Relaxed point defects in AgMnO2 (C2/m)

Each is one defect in a periodic cell, named by the atoms that it adds and removes. Nearby atoms may have rearranged, and its site needn't be the most stable one. Unless it was free, the lattice is the bulk crystal's, which may come from another functional.

One O vacancy (Ag20Mn20O39), relaxed in r2SCAN+U:
79
Lattice="-5.575 -8.6911 -0.0518 -4.1589 7.2711 6.1903 1.3043 17.3965 -6.1772" pbc="T T T"
O -3.442 11.791 -4.577
O -0.686 10.261 -4.525
O -0.673 13.174 -4.523
O -0.676 16.078 -4.516
Mn -4.227 7.374 -3.58
Mn -4.259 10.323 -3.593
Mn -4.24 4.472 -3.522
Mn -1.388 8.819 -3.462
Mn -1.472 11.733 -3.525
Mn -4.262 13.22 -3.518
Mn -1.446 14.633 -3.49
Mn -1.444 17.545 -3.493
O -4.968 8.848 -2.585
O -5.023 0.128 -2.522
O -5.022 3.012 -2.519
O -2.209 4.479 -2.492
O -5.038 5.885 -2.495
O -2.247 7.396 -2.518
O -2.277 10.255 -2.543
O -5.057 11.82 -2.489
O -2.241 13.181 -2.493
O -5.031 14.682 -2.493
O -2.222 16.102 -2.477
O -2.229 19 -2.475
Ag -4.893 -5.685 -0.461
Ag -4.894 8.847 -0.476
Ag -4.888 -2.766 -0.442
Ag -2.082 -1.311 -0.423
Ag -4.907 0.139 -0.434
Ag -2.083 1.587 -0.42
Ag -4.91 3.035 -0.435
Ag -2.115 4.495 -0.403
Ag -4.917 5.931 -0.425
Ag -2.144 7.391 -0.409
Ag -2.161 10.284 -0.428
Ag -4.934 11.769 -0.423
Ag -7.735 13.24 -0.438
Ag -2.132 13.186 -0.409
Ag -4.967 14.668 -0.413
Ag -2.126 16.096 -0.396
Ag -4.971 17.544 -0.416
Ag -2.136 19.004 -0.392
Ag -4.941 20.449 -0.416
Ag -7.792 16.111 -0.138
O -4.783 -2.736 1.643
O -4.776 0.158 1.645
O -7.6 1.594 1.617
O -4.79 3.054 1.647
O -7.597 4.495 1.622
O -7.612 7.394 1.635
O -4.819 8.844 1.634
O -7.617 10.292 1.641
O -7.576 13.163 1.626
O -1.98 1.61 1.665
O -2.014 4.515 1.682
O -4.801 5.955 1.657
O -2.021 7.397 1.685
O -4.812 11.741 1.657
O -4.837 14.65 1.67
Mn -5.557 -1.283 2.662
Mn -5.567 1.61 2.659
Mn -2.77 3.065 2.701
Mn -5.573 4.506 2.668
Mn -8.366 5.943 2.652
Mn -2.789 5.972 2.73
Mn -5.565 7.405 2.68
Mn -8.384 8.848 2.655
Mn -2.797 8.836 2.716
Mn -5.592 10.294 2.664
Mn -2.797 11.737 2.689
Mn -5.603 13.188 2.675
O -6.339 0.171 3.68
O -6.352 3.059 3.679
O -3.577 4.517 3.72
O -6.365 5.96 3.685
O -6.368 8.854 3.687
O -3.581 10.3 3.711
O -3.576 13.196 3.713
O -3.552 7.413 3.777
